Relaxed structures from a DFT study of Al(CH3CH(CH2)CH3)2(EtCp) adsorbed on Al/Ir-terminated IrAl(110)

They can include metastable forms and reference structures, such as a clean host or a free molecule. Learned potentials proposed many of the starting structures, and made any amorphous part.

A slab (Al57C15H27Ir56), relaxed in rev-vdW-DF2 with the first 56 atoms held:
155
Lattice="14.7277 0 0 -4.9092 12.1497 0 0 0 27.5" pbc="T T F"
Al 3.682 0 6
Al 11.046 0 6
Ir 1.227 0.868 6
Ir 8.591 0.868 6
Al 6.137 1.736 6
Al 13.5 1.736 6
Ir 3.682 2.603 6
Ir 11.046 2.603 6
Al 1.227 3.471 6
Al 8.591 3.471 6
Ir -1.227 4.339 6
Ir 6.137 4.339 6
Al 3.682 5.207 6
Al 11.046 5.207 6
Ir 1.227 6.075 6
Ir 8.591 6.075 6
Al -1.227 6.943 6
Al 6.137 6.943 6
Ir 3.682 7.811 6
Ir 11.046 7.811 6
Al 1.227 8.678 6
Al 8.591 8.678 6
Ir -1.227 9.546 6
Ir 6.137 9.546 6
Al -3.682 10.414 6
Al 3.682 10.414 6
Ir 1.227 11.282 6
Ir 8.591 11.282 6
Al 0 0 8.126
Al 7.364 0 8.126
Ir 4.909 0.868 8.126
Ir 12.273 0.868 8.126
Al 2.455 1.736 8.126
Al 9.819 1.736 8.126
Ir 0 2.603 8.126
Ir 7.364 2.603 8.126
Al 4.909 3.471 8.126
Al 12.273 3.471 8.126
Ir 2.455 4.339 8.126
Ir 9.819 4.339 8.126
Al 0 5.207 8.126
Al 7.364 5.207 8.126
Ir -2.455 6.075 8.126
Ir 4.909 6.075 8.126
Al 2.455 6.943 8.126
Al 9.819 6.943 8.126
Ir 0 7.811 8.126
Ir 7.364 7.811 8.126
Al -2.455 8.678 8.126
Al 4.909 8.678 8.126
Ir 2.455 9.546 8.126
Ir 9.819 9.546 8.126
Al 0 10.414 8.126
Al 7.364 10.414 8.126
Ir -2.455 11.282 8.126
Ir 4.909 11.282 8.126
Ir 1.224 0.873 10.204
Ir 8.597 0.855 10.194
Ir 3.683 2.599 10.188
Ir 11.073 2.566 10.217
Ir -1.216 4.332 10.195
Ir 6.13 4.339 10.191
Ir 1.227 6.084 10.188
Ir 8.565 6.103 10.215
Ir 3.685 7.805 10.197
Ir 11.027 7.848 10.217
Ir 6.153 9.521 10.23
Ir -1.23 9.553 10.197
Al 3.667 10.402 10.231
Ir 1.227 11.279 10.195
Al 3.685 0.001 10.26
Al 11.056 0.007 10.307
Al 6.14 1.73 10.262
Al 13.497 1.731 10.293
Al 1.238 3.48 10.26
Al 8.591 3.465 10.254
Al 3.678 5.203 10.253
Al 11.05 5.205 10.258
Al -1.227 6.948 10.255
Al 6.13 6.935 10.288
Al 1.226 8.682 10.266
Al 8.583 8.674 10.293
Al -3.675 10.421 10.296
Ir 8.588 11.287 10.254
Ir 4.914 0.857 12.271
Ir 0.016 2.632 12.278
Ir 7.348 2.597 12.267
Ir 9.81 4.321 12.256
Ir 2.469 4.352 12.264
Ir 4.878 6.047 12.276
Ir -2.43 6.092 12.266
Ir 0.005 7.818 12.27
Ir 2.467 9.56 12.265
Ir -2.423 11.306 12.29
Ir 4.883 11.278 12.291
Al 0.039 0.009 12.415
Al 9.784 1.74 12.439
Al 12.259 3.526 12.427
Al 7.351 5.167 12.435
Al 9.869 6.867 12.38
Ir 7.373 7.809 12.439
Al 4.891 8.68 12.438
Ir 9.774 9.505 12.414
Al 7.36 10.423 12.435
Al 7.354 0.007 12.528
Ir 12.316 0.908 12.534
Al 2.494 1.761 12.494
Al 4.895 3.444 12.511
Al 0.026 5.242 12.478
Al 2.44 6.948 12.502
Al -2.418 8.697 12.455
Al 0.025 10.418 12.517
H 0.095 2.851 14.402
C 8.338 7.688 14.435
C 9.546 8.576 14.414
Al 6.085 11.518 14.413
C 9.082 9.946 14.466
H 5.365 6.148 14.638
C 7.15 8.511 14.576
C 12.481 1.357 14.73
C 7.582 9.973 14.738
H 12.129 2.398 14.847
H 8.411 6.697 14.89
H 10.467 8.253 14.905
H 14.455 0.455 15.03
H 9.709 10.695 14.951
H 5.05 8.602 15.104
H 8.109 0.241 15.179
H 9.706 2.15 15.293
H 11.733 0.875 15.408
C 5.971 8.088 15.441
C 13.826 1.233 15.496
C -0.113 2.53 15.458
C 5.688 6.602 15.599
H 7.47 10.232 15.816
H 0.871 2.435 15.942
H -0.67 3.358 15.928
H 6.568 6.042 15.953
C 8.686 0.383 16.116
C 4.981 11.579 16.079
C 9.113 1.85 16.174
H 8.239 2.519 16.205
H 4.609 10.541 16.174
H 4.873 6.445 16.319
H 6.173 8.512 16.445
C 13.583 0.826 16.956
H 5.614 11.755 16.972
H 8.18 11.994 17.031
H 9.727 2.043 17.071
H 2.478 11.162 17.212
C 7.741 0.053 17.275
H 6.859 0.713 17.271
H -0.196 0.768 17.512
H 12.939 1.564 17.462
H 8.254 0.177 18.244

A slab (Al57C15H27Ir56), relaxed in rev-vdW-DF2 with the first 56 atoms held:
155
Lattice="14.7277 0 0 -4.9092 12.1497 0 0 0 27.5" pbc="T T F"
Al 3.682 0 6
Al 11.046 0 6
Ir 1.227 0.868 6
Ir 8.591 0.868 6
Al 6.137 1.736 6
Al 13.5 1.736 6
Ir 3.682 2.603 6
Ir 11.046 2.603 6
Al 1.227 3.471 6
Al 8.591 3.471 6
Ir -1.227 4.339 6
Ir 6.137 4.339 6
Al 3.682 5.207 6
Al 11.046 5.207 6
Ir 1.227 6.075 6
Ir 8.591 6.075 6
Al -1.227 6.943 6
Al 6.137 6.943 6
Ir 3.682 7.811 6
Ir 11.046 7.811 6
Al 1.227 8.678 6
Al 8.591 8.678 6
Ir -1.227 9.546 6
Ir 6.137 9.546 6
Al -3.682 10.414 6
Al 3.682 10.414 6
Ir 1.227 11.282 6
Ir 8.591 11.282 6
Al 0 0 8.126
Al 7.364 0 8.126
Ir 4.909 0.868 8.126
Ir 12.273 0.868 8.126
Al 2.455 1.736 8.126
Al 9.819 1.736 8.126
Ir 0 2.603 8.126
Ir 7.364 2.603 8.126
Al 4.909 3.471 8.126
Al 12.273 3.471 8.126
Ir 2.455 4.339 8.126
Ir 9.819 4.339 8.126
Al 0 5.207 8.126
Al 7.364 5.207 8.126
Ir -2.455 6.075 8.126
Ir 4.909 6.075 8.126
Al 2.455 6.943 8.126
Al 9.819 6.943 8.126
Ir 0 7.811 8.126
Ir 7.364 7.811 8.126
Al -2.455 8.678 8.126
Al 4.909 8.678 8.126
Ir 2.455 9.546 8.126
Ir 9.819 9.546 8.126
Al 0 10.414 8.126
Al 7.364 10.414 8.126
Ir -2.455 11.282 8.126
Ir 4.909 11.282 8.126
Ir 1.227 0.866 10.194
Ir 3.688 2.591 10.197
Ir 11.047 2.607 10.194
Ir -1.228 4.337 10.191
Ir 6.165 4.293 10.225
Ir 1.218 6.075 10.189
Ir 8.598 6.071 10.193
Ir 3.653 7.838 10.211
Ir 11.044 7.82 10.19
Ir -1.226 9.545 10.197
Ir 6.118 9.586 10.216
Ir 1.245 11.259 10.232
Ir 8.588 11.292 10.197
Al -1.24 12.139 10.228
Al 11.056 0.005 10.295
Ir 8.594 0.863 10.253
Al 6.146 1.74 10.309
Al 13.505 1.74 10.261
Al 1.23 3.467 10.264
Al 8.589 3.468 10.286
Al 3.68 5.197 10.25
Al 11.059 5.22 10.261
Al -1.234 6.939 10.257
Al 6.14 6.94 10.258
Al 1.214 8.671 10.291
Al 8.593 8.684 10.252
Al -3.682 10.419 10.269
Al 3.677 10.41 10.293
Ir 4.876 0.86 12.294
Ir 12.307 0.895 12.29
Ir -0.001 2.601 12.271
Ir 2.44 4.339 12.27
Ir 9.846 4.373 12.262
Ir -2.445 6.092 12.276
Ir 4.88 6.07 12.252
Ir -0.045 7.786 12.28
Ir 7.396 7.836 12.262
Ir 9.82 9.553 12.268
Ir -2.438 11.306 12.264
Al 7.345 0.005 12.43
Al 9.875 1.757 12.373
Al 7.338 5.278 12.432
Al 2.417 6.905 12.427
Al 4.967 8.617 12.373
Ir 2.479 9.529 12.419
Ir 4.866 11.245 12.422
Al 0.028 0.006 12.513
Al 2.441 1.754 12.532
Ir 7.387 2.707 12.527
Al 4.873 3.486 12.468
Al 12.301 3.507 12.523
Al -0.016 5.187 12.526
Al 9.846 6.975 12.5
Al -2.473 8.689 12.516
Al -0.02 10.403 12.452
Al 7.4 10.439 12.462
Al 6.154 1.258 14.369
C 4.594 10.298 14.422
H 9.202 4.583 14.51
C 3.363 9.424 14.486
C 2.224 10.325 14.465
C 4.179 11.684 14.464
C 8.164 2.692 14.631
H 9.058 2.048 14.655
C 2.669 11.761 14.678
H 6.696 5.074 14.942
H 4.039 7.398 14.872
H 1.284 10.008 14.927
H 5.51 9.96 14.917
H 9.73 0.257 14.971
H 1.415 7.421 14.96
C 8.606 4.025 15.276
H 7.543 2.23 15.442
C 3.434 8.183 15.364
C 7.447 4.904 15.733
H 2.51 12.013 15.75
C 2.091 7.611 15.812
H 4.134 1.408 15.897
C 5.179 1.745 16.029
H 5.131 2.852 15.993
H 10.445 3.186 16.108
H 7.805 5.889 16.068
H 2.238 6.656 16.336
H 4.015 8.474 16.261
C 9.555 3.74 16.445
H 1.57 8.298 16.496
H 6.92 4.427 16.578
H 9.896 4.677 16.912
H 0.763 11.297 16.866
H 9.049 3.141 17.222
C 5.693 1.28 17.403
H 6.801 1.355 17.43
H -0.692 11.865 17.703
C 0.404 11.968 17.662
H 5.466 3.217 18.392
H 4.058 2.144 18.549
C 5.159 2.17 18.532
H 0.814 11.608 18.618
H 5.523 1.836 19.517

A slab (Al57C15H27Ir56), relaxed in rev-vdW-DF2 with the first 56 atoms held:
155
Lattice="14.7277 0 0 -4.9092 12.1497 0 0 0 27.5" pbc="T T F"
Al 3.682 0 6
Al 11.046 0 6
Ir 1.227 0.868 6
Ir 8.591 0.868 6
Al 6.137 1.736 6
Al 13.5 1.736 6
Ir 3.682 2.603 6
Ir 11.046 2.603 6
Al 1.227 3.471 6
Al 8.591 3.471 6
Ir -1.227 4.339 6
Ir 6.137 4.339 6
Al 3.682 5.207 6
Al 11.046 5.207 6
Ir 1.227 6.075 6
Ir 8.591 6.075 6
Al -1.227 6.943 6
Al 6.137 6.943 6
Ir 3.682 7.811 6
Ir 11.046 7.811 6
Al 1.227 8.678 6
Al 8.591 8.678 6
Ir -1.227 9.546 6
Ir 6.137 9.546 6
Al -3.682 10.414 6
Al 3.682 10.414 6
Ir 1.227 11.282 6
Ir 8.591 11.282 6
Al 0 0 8.126
Al 7.364 0 8.126
Ir 4.909 0.868 8.126
Ir 12.273 0.868 8.126
Al 2.455 1.736 8.126
Al 9.819 1.736 8.126
Ir 0 2.603 8.126
Ir 7.364 2.603 8.126
Al 4.909 3.471 8.126
Al 12.273 3.471 8.126
Ir 2.455 4.339 8.126
Ir 9.819 4.339 8.126
Al 0 5.207 8.126
Al 7.364 5.207 8.126
Ir -2.455 6.075 8.126
Ir 4.909 6.075 8.126
Al 2.455 6.943 8.126
Al 9.819 6.943 8.126
Ir 0 7.811 8.126
Ir 7.364 7.811 8.126
Al -2.455 8.678 8.126
Al 4.909 8.678 8.126
Ir 2.455 9.546 8.126
Ir 9.819 9.546 8.126
Al 0 10.414 8.126
Al 7.364 10.414 8.126
Ir -2.455 11.282 8.126
Ir 4.909 11.282 8.126
Ir 8.606 0.841 10.24
Ir 1.227 0.863 10.193
Ir 3.678 2.608 10.193
Ir 11.051 2.602 10.198
Ir -1.227 4.339 10.192
Ir 6.147 4.329 10.188
Ir 1.223 6.079 10.196
Ir 8.598 6.07 10.193
Ir 3.655 7.841 10.211
Ir 11.046 7.815 10.193
Ir -1.226 9.539 10.197
Ir 6.121 9.572 10.207
Ir 1.253 11.256 10.237
Ir 8.589 11.285 10.196
Al 11.053 0.004 10.288
Al 6.132 1.726 10.271
Al 13.505 1.737 10.26
Al 1.225 3.468 10.267
Al 8.603 3.475 10.253
Al 3.685 5.207 10.255
Al 11.051 5.211 10.266
Al -1.233 6.938 10.26
Al 6.142 6.932 10.255
Al 1.223 8.677 10.293
Al 8.591 8.675 10.26
Al -3.684 10.414 10.267
Al 3.674 10.418 10.309
Al -1.231 12.145 10.252
Ir 4.862 0.859 12.254
Ir 12.301 0.891 12.28
Ir -0.008 2.596 12.272
Ir 7.352 2.62 12.301
Ir 2.452 4.336 12.267
Ir 9.828 4.35 12.264
Ir -2.452 6.079 12.272
Ir 4.901 6.071 12.256
Ir -0.026 7.781 12.282
Ir 7.382 7.797 12.263
Ir 9.82 9.54 12.272
Ir -2.462 11.281 12.273
Al 9.817 1.751 12.43
Al 2.447 6.923 12.439
Al 4.958 8.614 12.376
Ir 2.465 9.58 12.434
Al -0.03 10.412 12.419
Al 7.403 10.416 12.44
Ir 4.907 11.238 12.404
Al 2.428 1.737 12.501
Al 4.918 3.48 12.476
Al 12.284 3.492 12.519
Al -0.012 5.176 12.511
Al 7.352 5.2 12.515
Al 9.827 6.941 12.514
Al -2.476 8.677 12.507
Al -4.894 12.146 12.522
Al 7.314 0.074 12.652
C 3.412 9.434 14.435
C 4.694 10.21 14.399
C 4.366 11.614 14.497
H 0.371 8.159 14.647
C 2.309 10.367 14.572
Al 7.246 1.929 14.737
H 4.502 3.526 14.707
C 2.881 11.781 14.703
H 5.603 9.791 14.838
H 3.396 8.448 14.906
H 9.968 0.156 14.978
H 9.764 2.361 15.03
H 0.224 10.683 15.049
H 4.869 1.089 15.165
C 1.08 10.083 15.418
C 0.665 8.632 15.609
C 5.48 1.86 15.681
C 8.906 2.509 15.72
H 2.659 12.124 15.736
H 2.721 2.167 15.766
C 4.667 3.157 15.752
H 8.83 3.615 15.785
H 6.377 4.502 16.016
H 1.472 8.023 16.044
C 3.266 2.942 16.328
H 2.667 3.867 16.297
H -0.205 8.569 16.279
H 1.298 10.515 16.416
C 5.4 4.285 16.478
H 4.81 5.215 16.462
H 5.63 1.478 16.712
H 11.424 1.839 16.688
H 9.173 0.841 17.09
C 9.276 1.946 17.103
C 10.74 2.255 17.446
H 3.332 2.609 17.377
H 10.902 3.345 17.475
H 5.583 4.016 17.531
H 7.3 2.224 18.01
C 8.351 2.48 18.201
H 8.421 3.579 18.257
H 11.024 1.84 18.426
H 8.628 2.073 19.186

A slab (Al57C15H27Ir56), relaxed in rev-vdW-DF2 with the first 56 atoms held:
155
Lattice="14.7277 0 0 -4.9092 12.1497 0 0 0 27.5" pbc="T T F"
Al 3.682 0 6
Al 11.046 0 6
Ir 1.227 0.868 6
Ir 8.591 0.868 6
Al 6.137 1.736 6
Al 13.5 1.736 6
Ir 3.682 2.603 6
Ir 11.046 2.603 6
Al 1.227 3.471 6
Al 8.591 3.471 6
Ir -1.227 4.339 6
Ir 6.137 4.339 6
Al 3.682 5.207 6
Al 11.046 5.207 6
Ir 1.227 6.075 6
Ir 8.591 6.075 6
Al -1.227 6.943 6
Al 6.137 6.943 6
Ir 3.682 7.811 6
Ir 11.046 7.811 6
Al 1.227 8.678 6
Al 8.591 8.678 6
Ir -1.227 9.546 6
Ir 6.137 9.546 6
Al -3.682 10.414 6
Al 3.682 10.414 6
Ir 1.227 11.282 6
Ir 8.591 11.282 6
Al 0 0 8.126
Al 7.364 0 8.126
Ir 4.909 0.868 8.126
Ir 12.273 0.868 8.126
Al 2.455 1.736 8.126
Al 9.819 1.736 8.126
Ir 0 2.603 8.126
Ir 7.364 2.603 8.126
Al 4.909 3.471 8.126
Al 12.273 3.471 8.126
Ir 2.455 4.339 8.126
Ir 9.819 4.339 8.126
Al 0 5.207 8.126
Al 7.364 5.207 8.126
Ir -2.455 6.075 8.126
Ir 4.909 6.075 8.126
Al 2.455 6.943 8.126
Al 9.819 6.943 8.126
Ir 0 7.811 8.126
Ir 7.364 7.811 8.126
Al -2.455 8.678 8.126
Al 4.909 8.678 8.126
Ir 2.455 9.546 8.126
Ir 9.819 9.546 8.126
Al 0 10.414 8.126
Al 7.364 10.414 8.126
Ir -2.455 11.282 8.126
Ir 4.909 11.282 8.126
Ir 1.224 0.876 10.201
Ir 8.597 0.855 10.196
Ir 3.682 2.599 10.19
Ir 11.073 2.561 10.22
Ir -1.215 4.33 10.198
Ir 6.129 4.341 10.192
Ir 1.227 6.083 10.189
Ir 8.564 6.104 10.214
Ir 3.685 7.807 10.198
Ir 11.027 7.85 10.217
Ir 6.152 9.523 10.232
Ir -1.229 9.554 10.197
Al 3.667 10.404 10.234
Ir 1.227 11.28 10.196
Ir 8.588 11.281 10.25
Al 3.687 0.002 10.26
Al 11.055 0.006 10.305
Al 6.14 1.731 10.263
Al 13.496 1.731 10.283
Al 1.243 3.485 10.264
Al 8.589 3.464 10.252
Al 3.677 5.203 10.256
Al 11.051 5.204 10.259
Al -1.226 6.947 10.254
Al 6.131 6.936 10.288
Al 1.227 8.682 10.268
Al 8.582 8.673 10.29
Al -3.672 10.422 10.291
Ir 4.913 0.859 12.274
Ir 0.02 2.625 12.274
Ir 7.348 2.601 12.268
Ir 9.796 4.329 12.254
Ir 2.471 4.355 12.273
Ir -2.425 6.096 12.266
Ir 4.877 6.051 12.276
Ir 0.004 7.817 12.271
Ir 2.468 9.564 12.268
Ir -2.421 11.307 12.288
Ir 4.883 11.285 12.3
Al 0.047 0.002 12.389
Al 9.782 1.747 12.446
Al 12.241 3.538 12.429
Al 7.344 5.171 12.44
Al 9.873 6.87 12.378
Ir 7.38 7.809 12.442
Al 4.893 8.681 12.439
Ir 9.774 9.513 12.406
Al 7.351 10.424 12.432
Al 7.355 0.013 12.533
Ir 12.321 0.95 12.531
Al 2.492 1.765 12.505
Al 4.896 3.446 12.514
Al 0.028 5.236 12.486
Al 2.438 6.95 12.503
Al -2.419 8.699 12.453
Al 0.025 10.418 12.516
H -0.259 2.544 14.25
C 8.36 7.712 14.436
C 9.56 8.612 14.413
Al 6.103 11.567 14.4
C 9.082 9.979 14.451
H 5.319 6.19 14.646
C 7.163 8.523 14.566
C 12.759 1.193 14.701
C 7.581 9.988 14.716
H 8.441 6.724 14.897
H 10.483 8.301 14.907
H 9.694 10.748 14.927
H 5.075 8.646 15.132
H 13.025 0.222 15.163
H 11.844 1.535 15.213
C -0.852 2.175 15.157
H 9.845 2.329 15.232
H 12.539 3.911 15.174
H 8.249 0.403 15.329
C 5.992 8.109 15.447
H 0.682 0.664 15.526
C 5.687 6.627 15.597
C 13.295 3.422 15.813
H 7.46 10.254 15.791
H 6.57 6.048 15.911
C 0.187 1.5 16.047
H -0.649 4.165 16.026
C 5.197 11.816 16.147
C 8.889 0.604 16.212
C 9.3 2.077 16.158
H 8.42 2.738 16.189
H 0.972 2.211 16.347
H 4.899 6.476 16.349
H 4.866 10.789 16.398
H 6.221 8.519 16.452
H 12.802 3.155 16.763
H 5.926 12.094 16.934
H -0.287 1.106 16.962
H 9.953 2.33 17.011
C 8.037 0.335 17.457
H 7.151 0.989 17.483
H 2.781 11.441 17.478
H 8.621 0.516 18.374
